Relaxed structures: Fm-3m MgO(100) on F-43m ScNiSb(110)

6 cells of MgO(100) on 2 of ScNiSb(110), with [011] along [001]; the film is strained by +2.5% and −3.4% in the plane and +0.4% along its normal. The learned potential PET-MAD placed the film on the substrate, for up to three pairs of terminations. DFT then relaxed up to 6 Å on each side of the interface, with the rest of the substrate held and the rest of the film rigid, and the same atoms of each slab alone.

The interface (54 Mg, 22 Ni, 54 O, 22 Sb and 22 Sc atoms), relaxed in r2SCAN+rVV10:
174
Lattice="0 6.0657 0 -8.5783 0 0 0 0 56" pbc="T T F"
Sb -4.289 3.015 7.44
Sb 0 3.015 7.44
Sc -4.288 6.031 7.643
Sc 0.001 6.031 7.643
Ni -6.434 4.454 7.742
Ni -2.145 4.454 7.742
Sb -6.434 0.01 9.722
Sb -2.145 0.01 9.722
Ni -4.289 1.508 9.737
Ni 0 1.508 9.737
Sc -6.431 3.027 9.693
Sc -2.142 3.027 9.693
Sc -8.576 0.001 11.857
Sc -4.287 0.001 11.857
Sb -4.29 3.034 11.855
Sb -0.001 3.034 11.855
Ni -6.434 4.547 11.858
Ni -2.145 4.547 11.858
Sb -6.434 0 13.983
Sb -2.145 0 13.983
Ni -4.289 1.516 13.983
Ni 0 1.516 13.983
Sc -6.434 3.033 13.983
Sc -2.145 3.033 13.983
Sc -4.289 0 16.128
Sc 0 0 16.128
Sb -4.289 3.033 16.128
Sb 0 3.033 16.128
Ni -6.434 4.549 16.128
Ni -2.145 4.549 16.128
Sb -6.434 0 18.273
Sb -2.145 0 18.273
Ni -4.289 1.516 18.273
Ni 0 1.516 18.273
Sc -6.434 3.033 18.273
Sc -2.145 3.033 18.273
Sc -4.289 0 20.417
Sc 0 0 20.417
Sb -4.289 3.033 20.417
Sb 0 3.033 20.417
Ni -6.434 4.549 20.417
Ni -2.145 4.549 20.417
Sb -6.434 0 22.562
Sb -2.145 0 22.562
Ni -4.289 1.516 22.562
Ni 0 1.516 22.562
Sc -6.434 3.033 22.562
Sc -2.145 3.033 22.562
Sb -8.576 3.024 24.693
Sb -4.29 3.023 24.693
Ni -2.144 4.549 24.69
Ni -6.433 4.556 24.704
Sc -8.565 6.051 24.714
Sc -4.301 6.051 24.714
Sb -2.142 0.017 26.843
Ni -4.283 1.469 26.803
Ni -0.002 1.47 26.802
Sc -6.432 3.044 26.82
Sc -2.143 3.005 26.812
Sb -6.432 0.034 26.926
Ni -2.142 4.427 28.748
Sb -4.318 2.977 28.95
Ni -6.431 4.524 28.878
Sb -8.545 2.977 28.951
Sc -4.163 6.026 29.135
Sc -0.117 6.025 29.135
O -3.6 0.023 31.322
O -0.657 0.023 31.323
Mg -2.127 1.618 31.647
Mg -2.128 4.518 31.63
O -6.416 0.036 31.738
Mg -7.825 1.617 31.711
Mg -5.007 1.617 31.712
Mg -7.817 4.524 31.752
Mg -5.016 4.523 31.753
O -6.417 3.067 31.877
O -3.544 3.072 31.888
O -0.71 3.073 31.889
Mg -6.416 0.041 33.84
O -2.127 1.493 33.829
O -2.127 4.643 33.837
Mg -3.559 0.035 33.909
Mg -0.695 0.035 33.909
O -7.862 1.524 33.871
O -4.97 1.524 33.871
Mg -6.416 3.062 33.882
Mg -3.547 3.069 33.866
Mg -0.706 3.069 33.866
O -7.859 4.613 33.874
O -4.973 4.613 33.874
O -6.416 0.036 35.983
O -3.553 0.036 35.99
O -0.7 0.036 35.99
Mg -7.844 1.547 35.972
Mg -4.988 1.547 35.972
Mg -2.127 1.549 35.978
O -6.416 3.068 35.969
O -3.549 3.068 35.964
O -0.704 3.068 35.964
Mg -7.843 4.591 35.972
Mg -4.989 4.591 35.972
Mg -2.127 4.589 35.977
Mg -6.416 0.036 38.08
Mg -3.556 0.036 38.08
Mg -0.697 0.036 38.08
O -7.845 1.553 38.08
O -4.986 1.553 38.08
O -2.127 1.553 38.08
Mg -6.416 3.069 38.08
Mg -3.556 3.069 38.08
Mg -0.697 3.069 38.08
O -7.845 4.586 38.08
O -4.986 4.586 38.08
O -2.127 4.586 38.08
O -6.416 0.036 40.18
O -3.556 0.036 40.18
O -0.697 0.036 40.18
Mg -7.845 1.553 40.18
Mg -4.986 1.553 40.18
Mg -2.127 1.553 40.18
O -6.416 3.069 40.18
O -3.556 3.069 40.18
O -0.697 3.069 40.18
Mg -7.845 4.586 40.18
Mg -4.986 4.586 40.18
Mg -2.127 4.586 40.18
Mg -6.416 0.036 42.28
Mg -3.556 0.036 42.28
Mg -0.697 0.036 42.28
O -7.845 1.553 42.28
O -4.986 1.553 42.28
O -2.127 1.553 42.28
Mg -6.416 3.069 42.28
Mg -3.556 3.069 42.28
Mg -0.697 3.069 42.28
O -7.845 4.586 42.28
O -4.986 4.586 42.28
O -2.127 4.586 42.28
O -6.418 0.036 44.365
O -3.558 0.036 44.365
O -0.699 0.036 44.365
Mg -7.847 1.552 44.382
Mg -4.988 1.552 44.382
Mg -2.128 1.552 44.382
O -6.418 3.069 44.365
O -3.558 3.069 44.365
O -0.699 3.069 44.365
Mg -7.847 4.585 44.382
Mg -4.988 4.585 44.382
Mg -2.128 4.585 44.382
Mg -6.418 0.036 46.479
Mg -3.559 0.036 46.479
Mg -0.699 0.036 46.479
O -7.849 1.552 46.46
O -4.989 1.552 46.46
O -2.13 1.552 46.46
Mg -6.418 3.069 46.479
Mg -3.559 3.069 46.479
Mg -0.699 3.069 46.479
O -7.849 4.585 46.46
O -4.989 4.585 46.46
O -2.13 4.585 46.46
O -6.418 0.036 48.584
O -3.559 0.036 48.584
O -0.7 0.036 48.584
Mg -7.849 1.552 48.569
Mg -4.989 1.552 48.569
Mg -2.13 1.552 48.569
O -6.418 3.069 48.584
O -3.559 3.069 48.584
O -0.7 3.069 48.584
Mg -7.849 4.585 48.569
Mg -4.989 4.585 48.569
Mg -2.13 4.585 48.569

The strained slab of Fm-3m MgO(100) alone (54 Mg and 54 O atoms), relaxed in r2SCAN+rVV10:
108
Lattice="0 6.0657 0 -8.5783 0 0 0 0 30.24" pbc="T T F"
O -6.409 0.045 6.684
O -3.549 0.045 6.684
O -0.69 0.045 6.684
Mg -7.838 1.562 6.725
Mg -4.979 1.562 6.725
Mg -2.119 1.562 6.725
O -6.409 3.078 6.684
O -3.549 3.078 6.684
O -0.69 3.078 6.684
Mg -7.838 4.594 6.725
Mg -4.979 4.594 6.725
Mg -2.119 4.594 6.725
Mg -6.409 0.045 8.808
Mg -3.549 0.045 8.808
Mg -0.69 0.045 8.808
O -7.838 1.562 8.815
O -4.979 1.562 8.815
O -2.119 1.562 8.815
Mg -6.409 3.078 8.808
Mg -3.549 3.078 8.808
Mg -0.69 3.078 8.808
O -7.838 4.594 8.815
O -4.979 4.594 8.815
O -2.119 4.594 8.815
O -6.408 0.045 10.916
O -3.549 0.045 10.916
O -0.689 0.045 10.916
Mg -7.838 1.562 10.916
Mg -4.979 1.562 10.916
Mg -2.119 1.562 10.916
O -6.408 3.078 10.916
O -3.549 3.078 10.916
O -0.689 3.078 10.916
Mg -7.838 4.594 10.916
Mg -4.979 4.594 10.916
Mg -2.119 4.594 10.916
Mg -6.408 0.045 13.02
Mg -3.549 0.045 13.02
Mg -0.689 0.045 13.02
O -7.838 1.562 13.02
O -4.978 1.562 13.02
O -2.119 1.562 13.02
Mg -6.408 3.078 13.02
Mg -3.549 3.078 13.02
Mg -0.689 3.078 13.02
O -7.838 4.594 13.02
O -4.978 4.594 13.02
O -2.119 4.594 13.02
O -6.408 0.045 15.12
O -3.549 0.045 15.12
O -0.689 0.045 15.12
Mg -7.838 1.562 15.12
Mg -4.978 1.562 15.12
Mg -2.119 1.562 15.12
O -6.408 3.078 15.12
O -3.549 3.078 15.12
O -0.689 3.078 15.12
Mg -7.838 4.594 15.12
Mg -4.978 4.594 15.12
Mg -2.119 4.594 15.12
Mg -6.408 0.045 17.22
Mg -3.549 0.045 17.22
Mg -0.689 0.045 17.22
O -7.838 1.562 17.22
O -4.978 1.562 17.22
O -2.119 1.562 17.22
Mg -6.408 3.078 17.22
Mg -3.549 3.078 17.22
Mg -0.689 3.078 17.22
O -7.838 4.594 17.22
O -4.978 4.594 17.22
O -2.119 4.594 17.22
O -6.41 0.045 19.305
O -3.551 0.045 19.305
O -0.691 0.045 19.305
Mg -7.84 1.561 19.322
Mg -4.98 1.561 19.322
Mg -2.121 1.561 19.322
O -6.41 3.078 19.305
O -3.551 3.078 19.305
O -0.691 3.078 19.305
Mg -7.84 4.594 19.322
Mg -4.98 4.594 19.322
Mg -2.121 4.594 19.322
Mg -6.411 0.045 21.419
Mg -3.551 0.045 21.419
Mg -0.692 0.045 21.419
O -7.841 1.561 21.4
O -4.982 1.561 21.4
O -2.122 1.561 21.4
Mg -6.411 3.078 21.419
Mg -3.551 3.078 21.419
Mg -0.692 3.078 21.419
O -7.841 4.594 21.4
O -4.982 4.594 21.4
O -2.122 4.594 21.4
O -6.411 0.044 23.524
O -3.551 0.044 23.524
O -0.692 0.044 23.524
Mg -7.841 1.561 23.509
Mg -4.981 1.561 23.509
Mg -2.122 1.561 23.509
O -6.411 3.077 23.524
O -3.551 3.077 23.524
O -0.692 3.077 23.524
Mg -7.841 4.594 23.509
Mg -4.981 4.594 23.509
Mg -2.122 4.594 23.509
